Relaxed structures: ReTa on amorphous HfO2

The learned potential PET-MAD made the oxide and the electrode by melting and quenching. DFT then relaxed the atoms toward forces of 0.1 eV/Å.

A periodic stack of oxide and electrode (Hf42O84Re37Ta37), relaxed in r2SCAN:
200
Lattice="10.5 0 0 0 10.5 0 0 0 26.3076" pbc="T T T"
O 9.008 2.999 0.123
Hf 4.057 5.634 0.076
Hf 5.547 0.138 0.355
Hf 7.052 7.031 0.795
O 1.623 2.307 0.915
O 6.946 9.171 0.915
O 0.434 7.549 1.108
O 5.811 5.55 1.362
O 0.668 4.586 1.457
O 9.217 0.586 1.598
O 3.586 4.472 1.726
O 3.449 6.966 1.746
O 1.783 10.053 1.871
Hf 10.365 9.336 2.043
O 4.569 9.589 1.981
O 8.705 6.523 2.074
O 6.072 1.091 2.187
Hf 2.101 3.416 2.533
Hf 0.227 6.096 2.621
O 6.342 7.465 2.739
Hf 3.08 8.655 2.869
Hf 4.777 5.8 3.036
Hf 6.48 9.553 3.097
Hf 9.12 1.609 3.331
O 8.582 8.816 3.251
O 3.072 1.764 3.425
O 0.498 2.406 3.41
O 0.962 7.901 3.458
Hf 5.022 1.765 3.749
O 1.729 5.04 3.82
O 8.195 3.231 3.893
O 5.039 3.83 3.868
Hf 8.041 6.933 3.99
O 10.338 10.385 4.036
O 7.697 0.492 4.222
O 9.554 5.521 4.222
O 4.144 7.494 4.184
O 5.242 10.466 4.545
O 6.399 5.875 4.7
O 2.349 9.788 4.705
Hf 1.486 1.167 4.772
O 6.906 8.458 5.101
Hf 9.305 3.886 5.426
Hf 8.644 9.668 5.406
Hf 0.952 8.525 5.469
O 9.928 1.939 5.591
O 2.196 2.887 5.617
O 9.402 7.731 5.59
Hf 5.774 4.163 5.797
O 5.376 2.118 5.932
Hf 2.097 4.902 5.923
O 4.119 5.414 5.869
Hf 5.268 7.295 5.911
O 1.971 6.966 6.022
O 7.707 4.195 6.478
O 4.597 9.092 6.561
O 10.455 9.996 6.561
O 0.059 5.056 6.739
Hf 5.658 0.256 6.844
O 7.656 10.39 7.039
Ta 10.406 1.394 7.539
Re 2.307 2.556 7.681
Ta 9.495 6.756 7.832
Ta 2.132 7.154 8.047
Re 4.879 2.636 8.057
Ta 4.099 5.121 8.177
Re 4.416 8.26 8.343
Re 0.188 8.973 8.421
Ta 7.298 3.824 8.475
Ta 0.515 4.18 8.649
Ta 8.357 10.376 9.026
Re 6.488 6.702 9.069
Re 9.071 2.439 9.657
Ta 2.581 9.294 9.836
Re 3.641 1.154 9.869
Ta 0.97 1.305 9.902
Re 8.596 7.84 9.983
Re 6.042 9.085 10.021
Ta 6.373 1.252 10.248
Re 5.561 4.608 10.237
Re 0.844 6.385 10.194
Ta 8.708 5.312 10.366
Ta 2.838 3.699 10.58
Ta 3.852 6.776 10.759
Re 10.434 9.441 11.009
Ta 7.362 3.261 11.793
Ta 0.065 3.475 11.851
Re 9.322 1.023 12.123
Re 4.643 2.203 12.097
Ta 6.643 7.089 12.096
Re 7.73 9.5 12.1
Ta 4.632 9.756 12.143
Ta 2.05 0.811 12.265
Ta 1.902 8.272 12.304
Re 2.065 5.608 12.537
Re 10.03 6.71 12.505
Ta 4.795 4.884 12.717
Re 6.609 1.069 13.27
Re 8.04 5.079 13.406
Re 2.672 3.182 13.605
Re 0 9.395 13.561
Ta 4.033 7.333 13.76
Re 0.315 4.643 14.147
Re 8.624 2.648 14.238
Re 8.495 7.743 14.312
Re 4.033 1.004 14.437
Re 5.884 9.224 14.443
Ta 0.705 1.526 14.624
Ta 5.859 3.379 14.608
Re 2.658 9.41 14.722
Ta 8.52 10.405 14.845
Re 3.43 5.046 15.13
Ta 6.345 6.35 15.126
Ta 1.318 6.863 15.245
Ta 8.901 5.06 16.143
Re 0.234 9.372 16.13
Ta 6.535 1.375 16.276
Ta 3.258 2.606 16.461
Re 0.871 3.9 16.515
Re 4.254 7.529 16.459
Re 9.224 2.29 16.603
Re 8.851 7.647 16.83
Re 6.574 8.995 16.946
Ta 4.194 10.386 16.906
Re 5.493 4.47 17.017
Re 1.006 0.942 17.311
Ta 2.122 8.543 17.617
Ta 8.734 10.29 17.73
Ta 3.08 5.517 17.763
Ta 0.342 6.148 17.959
Ta 7.472 3.384 18.187
Ta 7.01 6.402 18.183
Re 2.785 0.63 18.915
Ta 4.731 8.418 18.867
Hf 4.568 2.987 19.255
O 6.534 2.306 19.603
O 8.612 10.328 19.729
Hf 1.373 3.383 19.794
O 3.171 4.631 19.752
O 0.312 5.254 19.801
O 7.683 6.683 20.136
O 5.16 6.806 20.077
Hf 0.047 0.17 20.252
Hf 6.765 0.389 20.357
O 10.349 2.151 20.432
O 3.016 2.099 20.534
O 5.621 9.224 20.482
O 1.981 10.1 20.774
O 5.457 4.106 21.017
Hf 9.403 6.017 20.982
O 10.271 8.478 21.115
Hf 4.147 5.591 21.429
O 8.755 4.16 21.489
Hf 6.551 7.729 21.521
O 7.8 1.626 21.786
Hf 1.704 8.271 21.774
Hf 3.495 0.543 21.916
O 5.435 0.84 21.934
O 1.153 3.62 21.961
O 2.407 6.423 21.981
Hf 6.93 3.42 22.095
O 7.433 9.547 22.17
O 10.167 0.407 22.321
Hf 9.916 2.461 22.479
O 0.023 6.138 22.645
O 8.242 7.114 22.617
O 3.423 9.1 22.645
O 5.161 7 22.749
O 3.636 4.358 23.029
Hf 9.347 8.957 23.065
Hf 1.632 5.001 23.415
O 2.948 1.462 23.498
O 0.889 8.661 23.524
Hf 6.886 0.635 23.598
O 7.419 4.634 23.64
O 5.902 2.547 23.737
O 8.417 2.165 24.046
O 10.268 3.925 24.009
Hf 9.086 5.872 24.208
Hf 4.206 8.252 24.387
Hf 3.957 2.867 24.5
O 8.465 10.145 24.452
O 5.5 9.869 24.645
O 9.431 7.769 24.812
O 2.849 6.702 24.913
O 0.476 1.581 25.173
O 2.411 4.004 25.222
O 0.468 5.787 25.25
Hf 7.224 3.546 25.349
Hf 0.951 7.828 25.476
O 2.725 9.197 25.54
O 5.21 4.081 25.655
Hf 9.155 0.939 25.848
O 6.939 1.365 25.848
O 5.345 7.19 25.763
O 7.917 5.529 25.889
Hf 0.452 3.593 25.997
O 3.903 1.283 26.057
Hf 1.942 0.498 26.289
O 0.119 9.794 26.251

A periodic stack of oxide and electrode (Hf42O84Re37Ta37), relaxed in r2SCAN:
200
Lattice="10.5 0 0 0 10.5 0 0 0 26.0647" pbc="T T T"
O 6.314 9.121 0.126
O 0.691 0.836 0.237
O 1.038 5.503 0.238
Hf 7.482 0.272 0.312
O 4.576 0.974 0.257
O 7.081 2.228 0.447
O 9.489 8.328 0.542
Hf 2.531 7.185 0.578
O 3.559 8.915 0.948
O 4.619 3.237 1.591
O 4.261 6.511 1.581
O 6.959 7.299 1.608
O 9.684 3.208 1.671
O 8.803 0.359 1.835
O 2.599 1.019 1.832
O 6.866 4.867 1.927
Hf 5.332 8.527 1.907
Hf 0.372 4.878 2.072
Hf 0.431 1.341 2.207
O 1.365 6.955 2.191
O 6.202 10.377 2.177
O 9.323 6.179 2.348
Hf 10.212 8.161 2.358
Hf 4.503 1.242 2.54
Hf 7.862 3.215 2.512
O 1.406 3.158 2.656
Hf 4.711 4.923 2.69
O 0.788 9.857 2.774
O 6.581 1.943 3.331
Hf 7.512 6.453 3.4
O 3.965 9.94 3.511
O 8.646 8.483 3.633
Hf 7.707 0.179 3.674
O 3.018 5.054 3.687
O 5.983 8.08 3.771
O 9.216 1.521 3.967
O 8.342 4.368 4.11
O 0.562 5.097 4.157
O 3.897 2.324 4.29
O 5.847 5.438 4.251
O 0.645 7.923 4.415
O 1.385 1.186 4.501
Hf 2.062 9.705 4.466
Hf 2.019 3.199 4.562
O 3.156 7.92 4.923
Hf 1.996 6.32 5.034
O 6.141 0.072 5.276
O 8.312 6.547 5.403
Hf 4.911 8.855 5.398
O 8.558 10.054 5.547
Hf 9.637 4.811 5.644
Hf 9.535 8.183 5.627
Hf 10.111 1.085 5.84
O 0.163 3.069 5.751
O 6.228 3.214 6.031
Hf 4.883 1.611 6.086
O 2.459 4.568 6.065
O 0.64 9.735 6.119
O 3.533 10.358 6.063
O 5.875 7.31 6.226
Hf 6.496 5.278 6.256
O 0.261 6.458 6.412
Ta 7.223 10.333 7.166
O 8.273 4.475 7.256
Ta 7.026 2.774 7.896
Ta 2.722 4.235 8.008
Re 5.705 7.465 8.205
Ta 0.566 9.382 8.192
Re 3.837 10.196 8.342
Re 9.096 1.014 8.407
Ta 0.772 6.079 8.408
Ta 10.105 3.538 8.456
Re 4.304 2.295 8.71
Re 5.224 5.13 8.707
Ta 1.451 1.37 9.05
Ta 3.259 7.346 9.127
Ta 7.907 8.554 9.211
Ta 7.737 5.382 9.395
Ta 6.525 0.775 9.915
Re 10.304 7.422 10.296
Ta 5.19 9.096 10.438
Re 1.974 9.312 10.357
Re 9.704 10.075 10.44
Ta 5.93 3.406 10.625
Re 1.406 3.249 10.738
Re 3.462 4.54 10.65
Re 9.912 4.989 10.749
Re 3.554 0.99 10.801
Ta 8.997 2.314 10.804
Ta 5.522 6.479 11.337
Ta 1.917 6.489 11.717
Re 8.118 7.378 11.807
Re 1.034 0.896 11.949
Re 7.755 10.02 12.033
Ta 7.68 4.671 12.289
Re 0.29 8.868 12.529
Re 5.186 0.56 12.605
Ta 3.141 9.076 12.67
Re 7.099 2.158 12.765
Re 0.063 3.481 12.931
Ta 4.625 4.28 12.955
Re 5.967 8.586 13.187
Re 9.524 0.831 13.433
Ta 2.891 1.794 13.523
Ta 9.843 6.133 13.452
Re 2.093 4.816 13.803
Ta 6.97 6.456 14.321
Re 4.05 6.908 14.276
Re 1.475 7.46 14.53
Ta 8.98 8.725 14.468
Re 1.275 10.142 14.723
Ta 7.066 0.128 14.841
Ta 8.61 3.132 14.838
Re 4.204 9.963 14.865
Re 6.137 4.194 15.021
Re 5.235 1.919 15.071
Ta 0.857 2.206 15.341
Ta 3.492 3.893 15.691
Re 0.163 4.817 15.742
Re 6.067 8.312 15.999
Re 9.426 0.508 16.227
Re 8.971 6.89 16.448
Re 3.071 1.226 16.593
Re 2.308 6.025 16.554
Re 0.356 8.376 16.706
Ta 3.155 8.57 16.673
Re 5.001 6.084 16.771
Re 7.094 2.008 16.957
Ta 7.668 4.874 17.089
Ta 5.325 0.213 17.437
Ta 7.993 9.247 17.52
Ta 9.694 2.78 17.623
Ta 0.949 0.185 17.753
Ta 1.9 3.216 17.985
Ta 5.256 3.774 17.953
Ta 0.18 5.619 18.205
Ta 6.56 6.98 18.59
O 5.231 0.547 19.462
O 7.334 9.457 19.5
O 9.118 2.604 19.592
Hf 7.543 1.159 19.683
Hf 8.126 4.502 19.838
O 2.144 2.608 19.878
O 4.853 3.995 19.931
O 1.139 0.091 20.009
Hf 3.206 0.771 19.952
O 5.08 7.459 20.013
O 10.069 5.045 20.141
O 2.125 5.766 20.193
Hf 0.281 1.939 20.432
O 7.367 6.287 20.466
Hf 4.009 5.821 20.599
Hf 5.551 9.293 20.735
O 7.152 2.969 20.852
O 9.242 0.546 21.104
O 3.681 9.697 21.065
O 9.604 7.499 21.165
Hf 0.618 6.094 21.51
Hf 10.478 9.302 21.451
O 6.473 0.643 21.589
O 1.541 7.999 21.591
Hf 5.349 2.808 21.691
O 3.653 1.801 21.785
O 4.082 4.349 22.27
Hf 7.94 7.033 22.329
O 0.863 2.048 22.36
O 3.872 6.88 22.47
O 6.331 8.438 22.451
O 1.454 4.805 22.847
O 9.183 5.234 22.783
O 8.825 9.122 22.804
Hf 7.974 0.508 22.934
O 6.575 5.465 22.896
Hf 2.499 3.015 23.173
O 0.702 9.844 23.316
Hf 2.399 8.09 23.449
O 8.836 2.248 23.526
O 6.066 2.769 23.588
O 0.47 7.07 23.746
Hf 7.74 4.022 23.791
Hf 4.621 5.533 23.946
O 3.731 9.413 24.241
O 6.597 0.206 24.338
Hf 0.254 1.368 24.344
Hf 5.614 8.935 24.321
O 2.388 1.322 24.41
Hf 0.175 5.125 24.525
O 8.229 7.346 24.483
O 0.737 3.251 24.69
O 3.726 3.794 24.735
Hf 9.905 8.642 24.717
O 3.024 6.565 24.784
O 9.089 0.088 24.934
O 5.649 7.015 24.989
O 6.211 4.628 25.318
O 8.777 4.863 25.358
O 1.51 8.686 25.517
Hf 5.226 2.775 25.716
Hf 2.678 0.091 26.036
Hf 7.294 6.271 25.992

A periodic stack of oxide and electrode (Hf42O84Re37Ta37), relaxed in r2SCAN:
200
Lattice="10.5 0 0 0 10.5 0 0 0 26.0095" pbc="T T T"
Hf 3.081 6.798 0.058
Hf 3.141 10.044 0.101
O 1.181 0.179 0.304
O 5.964 0.489 0.326
Hf 1.154 4.095 0.488
Hf 6.433 9.053 0.606
O 7.346 4.754 0.833
O 9.702 6.17 0.989
O 7.958 1.974 1.251
Hf 10.119 0.967 1.411
O 7.243 7.361 1.403
O 2.499 8.428 1.406
O 4.769 2.503 1.489
O 10.163 3.2 1.453
O 1.733 5.868 1.46
O 4.324 6.1 1.696
Hf 0.426 7.548 1.767
O 3.485 0.18 2.031
O 10.009 9.412 1.983
O 2.512 3.668 2.079
Hf 8.373 3.896 2.21
Hf 6.223 1.278 2.303
O 5.135 8.682 2.268
O 7.27 10.043 2.282
O 1.221 1.307 2.647
Hf 5.891 6.857 2.817
Hf 3.245 1.999 2.964
Hf 2.911 5.388 3.158
Hf 3.332 8.786 3.197
O 9.33 0.991 3.442
O 1.792 7.266 3.483
O 7.189 2.739 3.55
O 6.875 5.237 3.618
O 9.464 4.802 3.692
O 9.713 7.553 3.716
Hf 8.586 9.365 3.655
O 4.976 1.085 3.954
O 7.215 7.889 4.109
O 4.225 3.859 4.188
O 4.261 6.992 4.19
Hf 0.725 0.765 4.502
O 2.049 9.66 4.483
O 1.751 4.655 4.649
O 2.338 1.954 4.801
Hf 8.267 6.324 4.886
O 7.352 0.122 5.009
Hf 8.252 1.894 5.069
Hf 0.779 8.053 5.212
O 10.046 9.693 5.155
Hf 5.998 4.21 5.267
Hf 10.421 4.278 5.423
O 10.197 2.231 5.531
O 8.281 4.066 5.796
O 6.388 6.18 5.901
O 10.167 6.289 5.886
Hf 5.511 0.506 5.973
Hf 2.943 3.414 6.065
O 6.579 2.42 6.195
O 4.649 9.152 6.19
O 2.418 7.399 6.26
Hf 4.421 7.086 6.43
O 4.322 4.888 6.524
O 4.115 1.881 6.606
O 1.207 3.911 6.985
Re 7.159 6.088 7.842
Ta 9.686 6.927 7.808
Ta 7.532 3.628 7.917
Re 1.58 8.094 8.079
Re 7.307 8.791 8.274
Ta 4.339 9.368 8.286
Re 3.687 1.563 8.566
Ta 4.849 4.822 8.583
Ta 1.28 5.034 8.608
Re 6.34 0.562 8.729
Re 1.847 0.039 8.945
Ta 9.727 9.525 9.051
Ta 0.476 2.405 9.315
Re 5.53 7.462 9.602
Re 9.467 4.751 9.679
Re 3.029 3.681 9.945
Ta 3.012 6.852 9.867
Ta 8.099 2.11 10.123
Re 8.276 7.299 10.129
Re 5.417 2.627 10.28
Re 0.261 7.003 10.435
Ta 7.035 5.03 10.549
Ta 7.108 9.86 10.8
Re 4.419 10.259 10.838
Re 10.105 0.621 10.971
Ta 1.604 9.134 11.085
Ta 2.307 1.432 11.39
Re 4.667 5.528 11.417
Re 1.383 4.753 11.692
Re 4.112 7.979 12.07
Ta 10.027 3.024 12.315
Re 6.691 7.309 12.266
Ta 6.667 3.086 12.545
Re 3.809 3.467 12.516
Ta 9.148 5.781 12.525
Ta 9.226 8.7 12.621
Re 1.328 7.143 12.829
Re 4.843 1.178 12.92
Ta 8.326 0.986 13.077
Re 0.488 0.124 13.44
Re 2.921 9.892 13.383
Ta 6.378 9.634 13.602
Re 6.006 5.332 13.715
Re 3.188 5.513 13.856
Ta 1.955 2.58 14.077
Re 4.895 7.805 14.531
Ta 0.402 5.114 14.622
Ta 8.235 3.867 14.67
Ta 7.742 7.107 14.971
Re 10.268 7.744 14.955
Ta 4.795 3.233 15.062
Re 10.119 1.903 15.215
Re 2.452 7.696 15.162
Re 6.894 1.435 15.294
Ta 4.153 0.142 15.512
Ta 8.768 9.975 15.472
Ta 1.359 9.953 15.967
Re 2.372 4.812 16.255
Ta 4.814 6.042 16.392
Re 6.236 9.111 16.452
Re 2.434 1.936 16.578
Re 6.796 4.294 16.825
Ta 9.131 5.561 17.067
Re 8.424 2.312 17.177
Re 5.372 1.512 17.411
Ta 1.079 6.995 17.38
Ta 3.83 8.498 17.643
Re 9.307 8.666 17.654
Ta 0.716 3.484 17.777
Ta 10.389 0.718 17.852
Ta 4.035 3.683 17.876
Ta 7.021 7.162 17.915
Ta 7.464 0.077 18.277
Ta 3.024 0.445 18.535
O 9.931 4.859 18.857
O 4.122 7.587 19.384
O 1.216 6.972 19.491
O 1.134 0.422 19.655
O 1.354 3.467 19.725
O 4.381 3.752 19.838
Hf 7.891 4.764 19.835
O 6.963 6.756 19.906
Hf 0.531 8.87 19.903
Hf 5.478 2.08 20
O 7.474 2.791 20.177
O 7.23 0.005 20.377
Hf 4.667 5.814 20.386
Hf 0.852 5.3 20.563
Hf 7.817 8.523 20.577
O 3.792 0.836 20.699
Hf 3.729 9.022 20.904
Hf 1.153 1.992 21.116
O 9.307 5.351 21.213
O 6.255 4.851 21.322
O 2.924 5.32 21.345
O 9.597 8.597 21.331
O 1.931 8.772 21.576
O 9.956 1.323 21.664
O 4.672 7.349 21.712
Hf 8.019 1.585 21.787
O 5.846 2.039 22.144
O 0.86 3.796 22.224
O 0.835 6.268 22.522
O 7.035 8.318 22.457
O 4.585 9.694 22.731
O 2.077 1.376 22.778
O 8.293 3.257 22.84
Hf 4.133 1.145 22.856
Hf 9.665 5.028 23.208
Hf 6.313 4.122 23.26
Hf 2.458 4.924 23.335
O 7.695 0.425 23.423
O 3.944 3.385 23.434
Hf 5.233 7.724 23.584
Hf 1.064 8.021 23.678
O 10.31 9.7 23.738
Hf 8.414 8.953 23.842
O 5.365 5.77 23.889
O 2.978 6.924 23.938
O 9.47 7.172 24.111
O 7.89 5.16 24.199
O 2.24 9.655 24.318
Hf 0.885 0.784 24.413
O 0.61 4.704 24.623
O 3.96 1.036 24.894
O 6.14 2.816 24.881
O 6.911 7.848 24.921
Hf 7.594 1.348 25.291
O 9.689 1.53 25.319
O 3.127 4.819 25.482
O 2.023 2.517 25.58
Hf 4.112 2.961 25.586
O 4.485 8.443 25.596
O 1.158 7.527 25.652
O 8.172 9.84 25.702
Hf 8.092 6.295 25.858

A periodic stack of oxide and electrode (Hf42O84Re37Ta37), relaxed in r2SCAN:
200
Lattice="10.5 0 0 0 10.5 0 0 0 26.4553" pbc="T T T"
Hf 5.798 4.682 0.057
O 9.27 8.796 0.116
O 1.359 1.743 0.203
O 9.629 0.624 0.3
Hf 3.282 7.442 0.373
Hf 7.717 7.523 0.643
O 7.312 0.18 1.029
O 9.455 6.169 0.978
O 9.121 3.265 1.141
O 4.483 5.994 1.139
O 1.702 6.466 1.423
O 3.316 9.244 1.383
O 5.628 3.295 1.639
O 5.905 8.199 1.576
Hf 5.314 10.134 1.653
Hf 7.39 2.216 1.754
O 7.074 5.692 1.762
O 3.592 1.38 1.878
O 0.856 10.033 1.9
Hf 9.334 9.974 2.081
Hf 8.924 4.889 2.511
O 8.292 8.29 2.557
O 2.614 3.981 2.931
Hf 5.509 6.446 2.886
O 6.002 1.197 2.968
Hf 2.499 10.488 3.015
O 8.816 1.142 3.055
Hf 4.308 2.963 3.179
O 7.718 3.499 3.347
Hf 2.001 5.913 3.361
O 3.605 7.108 3.526
O 4.491 9.926 3.622
O 0.169 4.45 3.779
O 5.422 4.748 3.931
O 2.648 1.689 4.161
O 8.391 6.042 4.15
O 9.791 9.525 4.198
O 6.027 7.718 4.406
O 0.677 6.916 4.5
Hf 8.026 8.096 4.533
O 2.179 9.296 4.659
Hf 1.566 3.27 4.844
Hf 5.801 0.639 4.943
Hf 4.053 8.467 5.047
O 7.386 9.929 5.024
Hf 9.047 0.863 5.11
O 5.026 2.543 5.08
Hf 6.753 3.78 5.233
O 2.833 4.968 5.176
O 7.354 1.842 5.549
O 0.335 1.742 5.588
Hf 9.867 5.596 5.6
Hf 0.491 8.729 5.77
O 8.713 3.956 5.861
O 9.211 7.514 6.216
O 4.663 10.081 6.268
O 0.914 4.507 6.453
O 4.372 7.257 6.587
O 9.604 10.139 6.706
O 1.668 7.494 6.866
Hf 2.884 5.875 7.048
Ta 0.815 0.782 7.547
Re 8.408 4.195 7.856
Ta 4.386 1.059 7.988
Ta 8.789 6.796 8.242
Ta 4.959 8.492 8.203
Ta 0.646 4.217 8.404
Ta 1.391 8.369 8.735
Ta 6.196 4.979 8.801
Ta 8.845 10.072 8.759
Re 9.917 2.091 9.127
Re 2.315 2.082 9.337
Re 7.382 2.364 9.398
Re 6.117 0.041 9.603
Re 3.279 9.975 9.59
Ta 3.334 4.529 9.721
Re 6.854 7.61 9.813
Re 3.758 7.093 10.009
Re 5.049 2.607 10.112
Re 1.149 6.159 10.088
Re 9.644 8.096 10.423
Ta 9.008 5.045 10.522
Ta 0.671 0.106 10.555
Re 5.603 5.719 11.225
Re 8.878 1.391 11.33
Ta 1.325 3.783 11.379
Re 7.567 9.699 11.416
Ta 4.8 8.915 11.545
Re 3.033 1.182 11.743
Re 1.907 8.545 11.8
Ta 7.054 3.538 11.88
Re 5.691 1.033 12.351
Re 7.705 6.999 12.43
Ta 2.993 6.115 12.514
Ta 10.45 6.468 12.515
Re 4.308 3.53 12.584
Re 9.829 3.318 12.76
Ta 9.625 9.205 12.922
Re 0.675 0.778 13.189
Re 8.147 1.193 13.716
Re 2.139 2.805 13.785
Re 5.807 5.819 13.763
Ta 3.574 10.211 13.784
Ta 6.644 8.955 13.862
Ta 8.381 4.811 14.24
Re 6.14 3.076 14.402
Ta 1.525 8.418 14.485
Ta 0.875 5.101 14.603
Ta 3.667 4.807 15.097
Re 9.703 7.369 15.136
Re 10.228 2.564 15.188
Re 6.252 0.549 15.294
Ta 4.422 7.495 15.546
Ta 9.385 10.217 15.492
Ta 3.982 2.119 15.62
Re 1.631 0.739 15.708
Re 7.305 6.807 15.74
Re 8.047 2.451 16.407
Re 3.926 9.994 16.543
Ta 6.245 4.582 16.572
Re 6.516 9.026 16.809
Ta 1.777 3.577 16.896
Ta 9.509 4.869 16.923
Re 1.272 6.37 16.922
Ta 0.758 9.188 17.206
Re 3.733 5.857 17.595
Re 8.239 0.163 17.699
Ta 5.849 1.733 17.744
Ta 10.405 1.649 17.764
Ta 8.893 7.789 17.843
Re 3.977 3.43 18.237
Ta 2.805 0.887 18.372
Ta 6.031 6.83 18.43
Ta 3.174 8.141 18.363
Ta 5.443 9.802 18.941
O 10.431 8.417 19.213
O 6.026 1.359 19.964
Hf 10.487 10.267 19.955
Hf 8.019 1.991 20.076
O 10.144 2.152 20.069
Hf 1.487 3.099 20.054
O 3.708 0.041 20.151
O 7.556 3.857 20.239
O 1.792 5.139 20.314
O 5.941 6.18 20.32
Hf 0.313 6.58 20.259
O 2.976 7.841 20.297
O 4.23 3.839 20.381
Hf 3.823 5.792 20.498
O 8.591 7.287 20.613
O 6.013 9.109 20.758
O 8.726 10.328 21.01
Hf 4.444 1.976 21.156
O 9.851 5.131 21.358
Hf 7.793 5.452 21.357
O 2.441 2.158 21.572
Hf 4.071 8.955 21.66
O 0.686 0.196 21.817
Hf 7.626 8.702 21.842
O 0.849 7.476 21.861
O 7.843 1.883 22.171
O 3.852 6.849 22.455
O 4.165 0.477 22.729
Hf 9.497 0.858 22.803
O 7.257 6.896 22.791
O 5.119 3.08 22.91
O 1.879 4.989 23.039
O 5.665 8.844 23.121
O 2.615 9.134 23.091
Hf 2.075 0.823 23.207
O 0.157 2.598 23.19
O 8.167 4.362 23.196
Hf 10.333 4.575 23.29
Hf 1.942 7.206 23.482
O 8.527 9.648 23.507
Hf 6.939 2.756 23.826
Hf 3.445 4.296 24.133
O 0.034 6.529 24.196
O 2.727 2.439 24.338
Hf 5.956 7.106 24.292
O 0.373 0.247 24.414
O 6.445 0.757 24.405
O 5.205 5.245 24.519
Hf 4.817 10.058 24.537
O 8.727 1.716 24.655
O 2.819 0.093 25.209
O 4.327 8.09 25.242
O 2.556 5.964 25.292
Hf 8.07 10.311 25.422
O 0.15 4.327 25.452
O 6.814 8.712 25.515
O 7.064 6.196 25.749
O 1.484 8.15 25.763
O 6.942 3.171 25.875
Hf 10.106 2.48 25.98
O 3.982 3.705 26.077
Hf 0.503 6.226 26.127
Hf 0.996 10.076 26.173
Hf 3.331 1.852 26.32
O 4.933 0.538 26.372
